Relaxed crystal structures

Sr2Nb7O10 (I4/mmm), relaxed in r2SCAN:
{"group": "I4/mmm", "cell": {"a": 4.183, "c": 29.069}, "sites": [["Sr", "4e", 0, 0, 0.2953], ["Nb", "2a", 0, 0, 0], ["Nb", "8g", 0, 0.5, 0.0734], ["Nb", "4e", 0, 0, 0.1428], ["O", "4c", 0, 0.5, 0], ["O", "4e", 0, 0, 0.4291], ["O", "8g", 0, 0.5, 0.146], ["O", "4e", 0, 0, 0.2137]]}

Sr3Nb7O14 (P-6), no spin, relaxed in r2SCAN:
{"group": "P-6", "cell": {"a": 7.789, "c": 12.572}, "sites": [["Sr", "6l", 0.087, 0.3756, 0.2492], ["Nb", "1e", "2/3", "1/3", 0], ["Nb", "3j", 0.3806, 0.4752, 0], ["Nb", "3j", 0.8118, 0.7615, 0], ["Nb", "1d", "1/3", "2/3", 0.5], ["Nb", "3k", 0.619, 0.52, 0.5], ["Nb", "3k", 0.1899, 0.238, 0.5], ["O", "2h", "1/3", "2/3", 0.1096], ["O", "6l", 0.6196, 0.5232, 0.0991], ["O", "6l", 0.1887, 0.2381, 0.1013], ["O", "2i", "2/3", "1/3", 0.401], ["O", "6l", 0.3789, 0.4776, 0.3955], ["O", "6l", 0.8139, 0.7624, 0.4013]]}

SrIr3O6 (C2/m), relaxed in r2SCAN:
{"group": "C2/m", "cell": {"a": 5.473, "b": 9.464, "c": 5.773, "beta": 108.29}, "sites": [["Sr", "2c", 0, 0, 0.5], ["Ir", "2b", 0, 0.5, 0], ["Ir", "4g", 0, 0.1677, 0], ["O", "4i", 0.223, 0, 0.1692], ["O", "8j", 0.2242, 0.3333, 0.1733]]}

Sr3Rh8O16 (Pmm2), relaxed in r2SCAN:
{"group": "Pmm2", "cell": {"a": 6.147, "b": 11.377, "c": 5.324}, "sites": [["Sr", "1a", 0, 0, 0.02], ["Sr", "1c", 0.5, 0, 0.6358], ["Sr", "1d", 0.5, 0.5, 0.3267], ["Rh", "2g", 0, 0.2568, -0.0122], ["Rh", "2h", 0.5, 0.2478, -0.011], ["Rh", "4i", 0.25, 0.2489, 0.4863], ["O", "2g", 0, 0.1623, 0.3174], ["O", "2h", 0.5, 0.1569, 0.3194], ["O", "4i", 0.2462, 0.1557, 0.8231], ["O", "2g", 0, 0.3285, 0.6484], ["O", "2h", 0.5, 0.3357, 0.6559], ["O", "4i", 0.2548, 0.3388, 0.156]]}

SrRh3O6 (P21/m), relaxed in r2SCAN:
{"group": "P2_1/m", "cell": {"a": 5.314, "b": 6.144, "c": 17.159, "beta": 95.78}, "sites": [["Sr", "2e", 0.8841, 0.25, 0.1664], ["Sr", "2e", 0.3065, 0.25, 0.4956], ["Rh", "2a", 0, 0, 0], ["Rh", "2e", 0.4978, 0.25, -0.0018], ["Rh", "4f", 0.098, -0.0003, 0.3344], ["Rh", "2e", 0.6008, 0.25, 0.3349], ["Rh", "2e", 0.5986, 0.75, 0.3295], ["O", "4f", 0.6849, 0.0041, 0.0584], ["O", "2e", 0.1859, 0.25, 0.0585], ["O", "2e", 0.184, 0.75, 0.0525], ["O", "4f", 0.7482, 0.0048, 0.2743], ["O", "2e", 0.2481, 0.25, 0.2764], ["O", "2e", 0.2435, 0.75, 0.2815], ["O", "4f", 0.4569, -0.0056, 0.3964], ["O", "2e", 0.9494, 0.25, 0.3955], ["O", "2e", 0.9475, 0.75, 0.3926]]}

SrRh3O6 (P21/m), relaxed in PBEsol:
{"group": "P2_1/m", "cell": {"a": 5.314, "b": 6.143, "c": 16.864, "beta": 95.93}, "sites": [["Sr", "2e", 0.885, 0.25, 0.1665], ["Sr", "2e", 0.3058, 0.25, 0.4945], ["Rh", "2a", 0, 0, 0], ["Rh", "2e", 0.4981, 0.25, -0.0017], ["Rh", "4f", 0.0974, -0.0009, 0.3345], ["Rh", "2e", 0.5995, 0.25, 0.3349], ["Rh", "2e", 0.597, 0.75, 0.3295], ["O", "4f", 0.6848, 0.0035, 0.0585], ["O", "2e", 0.1865, 0.25, 0.0585], ["O", "2e", 0.1844, 0.75, 0.0523], ["O", "4f", 0.7469, 0.0049, 0.2747], ["O", "2e", 0.2473, 0.25, 0.2771], ["O", "2e", 0.2424, 0.75, 0.2803], ["O", "4f", 0.4564, -0.006, 0.396], ["O", "2e", 0.9471, 0.25, 0.3945], ["O", "2e", 0.9468, 0.75, 0.392]]}

SrRh3O6 (Cmcm), relaxed in r2SCAN:
{"group": "Cmcm", "cell": {"a": 9.179, "b": 5.31, "c": 11.343}, "sites": [["Sr", "4c", 0, 0.6654, 0.25], ["Rh", "4a", 0, 0, 0], ["Rh", "8e", 0.3318, 0, 0], ["O", "8f", 0, 0.335, 0.0868], ["O", "16h", 0.3342, 0.3321, 0.0892]]}

SrRh3O6 (C2/m), relaxed in r2SCAN:
{"group": "C2/m", "cell": {"a": 5.307, "b": 15.39, "c": 17.079, "beta": 95.94}, "sites": [["Sr", "2d", 0, 0.5, 0.5], ["Sr", "8j", 0.2135, 0.1166, 0.1669], ["Rh", "2a", 0, 0, 0], ["Rh", "4g", 0, 0.2005, 0], ["Rh", "4g", 0, 0.4003, 0], ["Rh", "4i", 0.1056, 0, 0.3318], ["Rh", "8j", 0.1045, 0.1994, 0.3368], ["Rh", "8j", 0.1061, 0.4, 0.3312], ["O", "4i", 0.3502, 0, 0.0633], ["O", "8j", 0.3552, 0.1998, 0.0587], ["O", "8j", 0.3533, 0.3996, 0.0583], ["O", "4i", 0.4117, 0, 0.2667], ["O", "8j", 0.4181, 0.2027, 0.2757], ["O", "8j", 0.4227, 0.3993, 0.2732], ["O", "4i", 0.7915, 0, 0.3902], ["O", "8j", 0.7849, 0.1972, 0.3875], ["O", "8j", 0.7959, 0.4015, 0.3917]]}

SrRh3O6 (Pnma), relaxed in r2SCAN:
{"group": "Pnma", "cell": {"a": 9.231, "b": 9.204, "c": 10.967}, "sites": [["Sr", "8d", 0.762, 0.5621, 0.6613], ["Rh", "4c", 0.4144, 0.25, 0.1015], ["Rh", "8d", 0.4171, 0.5861, 0.1019], ["Rh", "4c", 0.4433, 0.25, 0.6201], ["Rh", "8d", 0.4415, 0.5839, 0.6102], ["O", "4c", 0.199, 0.25, 0.1584], ["O", "8d", 0.1979, 0.5825, 0.1503], ["O", "4c", 0.1157, 0.25, 0.4773], ["O", "8d", 0.1121, 0.5844, 0.4843], ["O", "4c", 0.528, 0.25, 0.7896], ["O", "8d", 0.5303, 0.5815, 0.7854], ["O", "4c", 0.419, 0.25, 0.4331], ["O", "8d", 0.4235, 0.5851, 0.4282]]}
